Relaxed surfaces of TiAl3Rh4 (P4/mmm)

Miller indices refer to the conventional cell with roughly a = 4.3 Å, c = 6.0 Å. A slab's termination, or an adsorbate's site, needn't be the most stable one. Unless it was free, the lattice is the bulk crystal's, which may come from another functional.

A (112) slab (15 Al, 20 Rh and 5 Ti atoms), relaxed in r2SCAN:
40
Lattice="6.0161 0 0 0 8.5094 0 0 0 23.2357" pbc="T T F"
Al 3.008 4.233 7.231
Al 3.008 8.486 7.239
Ti 0 4.274 7.332
Al 0 8.456 7.327
Rh 1.504 2.094 7.454
Rh 4.512 2.094 7.454
Rh 1.528 6.361 7.506
Rh 4.488 6.361 7.506
Ti 3.008 2.123 9.408
Al 0 2.114 9.469
Rh 1.497 4.257 9.518
Rh 4.519 4.257 9.518
Al 0 6.381 9.47
Al 3.008 6.37 9.502
Rh 1.515 8.485 9.519
Rh 4.501 8.485 9.519
Ti 0 0.003 11.618
Al 3.008 0.003 11.618
Rh 1.498 2.151 11.626
Rh 4.518 2.151 11.626
Al 0 4.257 11.618
Al 3.008 4.257 11.618
Rh 1.498 6.364 11.61
Rh 4.518 6.364 11.61
Rh 1.515 0.03 13.716
Rh 4.501 0.03 13.716
Al 3.008 2.144 13.733
Rh 1.497 4.258 13.718
Rh 4.519 4.258 13.718
Al 0 2.134 13.766
Al 0 6.401 13.766
Ti 3.008 6.392 13.827
Rh 1.528 2.154 15.729
Rh 4.488 2.154 15.729
Rh 1.504 6.42 15.782
Rh 4.512 6.42 15.782
Al 0 0.059 15.909
Ti 0 4.24 15.904
Al 3.008 0.029 15.997
Al 3.008 4.282 16.005

A (100) slab (9 Al, 12 Rh and 3 Ti atoms), relaxed in r2SCAN with the first 8 atoms held:
24
Lattice="4.254 0 0 0 6.018 0 0 0 25.3351" pbc="T T F"
Ti 0 0 11.604
Rh 2.127 1.523 11.604
Al 0 3.009 11.604
Rh 2.127 4.495 11.604
Al 2.127 0 13.731
Rh 0 1.523 13.731
Al 2.127 3.009 13.731
Rh 0 4.495 13.731
Al 0 3.009 7.157
Ti 0 0 7.302
Rh 2.127 1.554 7.503
Rh 2.127 4.465 7.503
Al 2.127 0 9.457
Rh 0 1.513 9.501
Al 2.127 3.009 9.496
Rh 0 4.505 9.501
Rh 2.127 1.519 15.806
Rh 2.127 4.499 15.806
Ti 0 0 15.939
Al 0 3.009 15.893
Rh 0 1.525 17.883
Rh 0 4.493 17.883
Al 2.127 0 18.047
Al 2.127 3.009 18.07

A (113) slab (42 Al, 56 Rh and 14 Ti atoms), relaxed in r2SCAN:
112
Lattice="6.0161 0 0 0 21.6935 0 0 0 26.3826" pbc="T T F"
Al 0 1.903 7.414
Al 3.008 1.9 7.472
Rh 1.505 3.812 7.88
Rh 4.511 3.812 7.88
Rh 1.487 14.684 7.912
Rh 4.529 14.684 7.912
Al 0 5.912 8.076
Ti 3.008 5.956 8.149
Al 3.008 16.708 8.092
Ti 0 16.648 8.207
Rh 1.478 7.897 8.755
Rh 4.538 7.897 8.755
Rh 1.518 18.675 8.753
Rh 4.498 18.675 8.753
Al 0 9.994 8.861
Al 3.008 9.96 8.937
Al 0 20.71 8.904
Al 3.008 20.723 8.875
Rh 1.494 1.112 9.341
Rh 4.522 1.112 9.341
Rh 1.508 11.99 9.472
Rh 4.509 11.99 9.472
Ti 3.008 14.132 9.744
Ti 0 3.346 9.824
Al 0 14.079 9.823
Al 3.008 3.319 9.859
Rh 1.514 5.407 10.315
Rh 4.503 5.407 10.315
Rh 1.498 16.225 10.344
Rh 4.518 16.225 10.344
Al 0 7.491 10.712
Al 3.008 7.509 10.683
Al 0 18.325 10.677
Al 3.008 18.312 10.698
Rh 1.495 9.568 11.134
Rh 4.521 9.568 11.134
Rh 1.508 20.422 11.115
Rh 4.509 20.422 11.115
Ti 0 11.667 11.44
Al 0 0.811 11.477
Ti 3.008 0.796 11.473
Al 3.008 11.675 11.481
Rh 1.505 2.898 11.934
Rh 4.511 2.898 11.934
Rh 1.506 13.776 11.979
Rh 4.51 13.776 11.979
Al 0 4.998 12.37
Al 3.008 5.001 12.358
Al 0 15.83 12.362
Al 3.008 15.826 12.371
Rh 1.511 7.07 12.767
Rh 4.505 7.07 12.767
Rh 1.5 17.919 12.768
Rh 4.516 17.919 12.768
Al 0 9.18 13.191
Ti 3.008 9.18 13.191
Ti 0 20.027 13.191
Al 3.008 20.027 13.191
Rh 1.5 0.442 13.614
Rh 4.516 0.442 13.614
Rh 1.511 11.291 13.616
Rh 4.505 11.291 13.616
Al 0 2.531 14.021
Al 3.008 2.535 14.012
Al 0 13.363 14.013
Al 3.008 13.36 14.025
Rh 1.506 4.585 14.403
Rh 4.51 4.585 14.403
Rh 1.505 15.463 14.449
Rh 4.511 15.463 14.449
Ti 0 6.694 14.943
Al 3.008 6.686 14.901
Al 0 17.55 14.905
Ti 3.008 17.565 14.91
Rh 1.495 8.793 15.248
Rh 4.521 8.793 15.248
Rh 1.508 19.632 15.268
Rh 4.509 19.632 15.268
Al 0 0.036 15.706
Al 3.008 0.049 15.685
Al 0 10.87 15.671
Al 3.008 10.852 15.699
Rh 1.498 2.136 16.038
Rh 4.518 2.136 16.038
Rh 1.514 12.954 16.068
Rh 4.503 12.954 16.068
Al 3.008 15.042 16.523
Ti 3.008 4.229 16.639
Al 0 4.282 16.56
Ti 0 15.015 16.558
Rh 1.508 6.371 16.911
Rh 4.509 6.371 16.911
Rh 1.494 17.249 17.042
Rh 4.522 17.249 17.042
Al 3.008 8.401 17.445
Al 0 8.367 17.522
Al 0 19.344 17.479
Al 3.008 19.331 17.508
Rh 1.478 10.464 17.628
Rh 4.538 10.464 17.628
Rh 1.518 21.379 17.629
Rh 4.498 21.379 17.629
Ti 0 1.713 18.175
Ti 3.008 12.405 18.234
Al 3.008 1.653 18.291
Al 0 12.449 18.307
Rh 1.487 3.677 18.471
Rh 4.529 3.677 18.471
Rh 1.505 14.549 18.503
Rh 4.511 14.549 18.503
Al 3.008 16.461 18.91
Al 0 16.458 18.969

A (102) slab (15 Al, 20 Rh and 5 Ti atoms), relaxed in r2SCAN with the first 16 atoms held:
40
Lattice="4.254 0 0 0 10.4213 0 0 0 25.785" pbc="T T F"
Rh 2.127 6.071 11.035
Rh 2.127 0.882 11.065
Al 2.127 3.476 11.05
Al 2.127 8.687 11.05
Al 0 1.74 12.278
Rh 0 4.334 12.263
Ti 0 6.95 12.278
Rh 0 9.567 12.294
Al 2.127 0.003 13.507
Rh 2.127 2.598 13.491
Al 2.127 5.214 13.507
Rh 2.127 7.83 13.522
Rh 0 0.861 14.72
Ti 0 3.477 14.735
Al 0 8.688 14.735
Rh 0 6.094 14.75
Al 0 8.536 7.425
Rh 0 0.69 7.546
Ti 0 3.366 7.462
Rh 0 5.923 7.546
Al 2.127 1.602 8.47
Al 2.127 6.82 8.451
Rh 2.127 4.195 8.599
Rh 2.127 9.356 8.592
Rh 0 2.586 9.844
Al 0 5.178 9.827
Ti 0 10.37 9.764
Rh 0 7.755 9.856
Rh 2.127 4.379 15.906
Rh 2.127 9.576 15.88
Al 2.127 1.755 15.962
Al 2.127 6.973 15.954
Rh 0 7.896 17.134
Rh 0 2.693 17.17
Ti 0 0.007 17.325
Al 0 5.255 17.351
Rh 2.127 0.857 18.242
Rh 2.127 6.126 18.2
Al 2.127 3.504 18.292
Al 2.127 8.691 18.331
